Relaxed surfaces of Y2O3 (C2/m)

Miller indices refer to the conventional cell with roughly a = 13.9 Å, b = 3.5 Å, c = 8.6 Å, beta = 100.2°. A slab's termination, or an adsorbate's site, needn't be the most stable one. Unless it was free, the lattice is the bulk crystal's, which may come from another functional.

A (20-1) slab (27 O and 18 Y atoms), relaxed in r2SCAN+rVV10 with the first 19 atoms held:
45
Lattice="3.4833 0 0 1.7416 10.0546 0 0 0 31.6594" pbc="T T F"
O 1.742 5.179 12.206
O 3.483 8.249 12.332
O 1.742 0.6 13.489
O 3.483 3.67 13.615
Y 3.483 1.62 14.35
Y 1.742 4.84 14.408
O 1.742 7.123 14.594
Y 3.483 8.516 14.564
O 1.742 9.86 15.672
O 1.742 2.548 15.83
O 3.483 5.29 15.988
Y 1.742 6.634 17.095
O 3.483 8.028 17.065
Y 1.742 0.256 17.251
Y 3.483 3.476 17.31
O 3.483 1.426 18.045
O 1.742 4.496 18.171
O 1.742 6.901 19.328
O 3.483 9.971 19.454
O 3.483 4.142 7.729
O 1.742 7.479 7.751
Y 1.742 5.292 8.376
Y 3.483 8.475 8.579
O 1.742 0.796 8.671
Y 3.483 2.192 8.835
O 1.742 3.571 9.879
O 3.483 6.358 9.951
O 1.742 9.058 10.178
O 3.483 1.721 11.172
Y 1.742 0.289 11.26
Y 3.483 4.029 11.409
Y 1.742 7.216 11.442
Y 3.483 7.934 20.218
Y 3.483 1.067 20.251
Y 1.742 4.806 20.399
O 3.483 3.375 20.487
O 3.483 6.093 21.482
O 1.742 8.793 21.708
O 1.742 1.525 21.78
Y 3.483 2.904 22.824
O 1.742 4.3 22.989
Y 1.742 6.676 23.08
Y 3.483 9.858 23.284
O 3.483 0.954 23.931
O 3.483 7.672 23.909
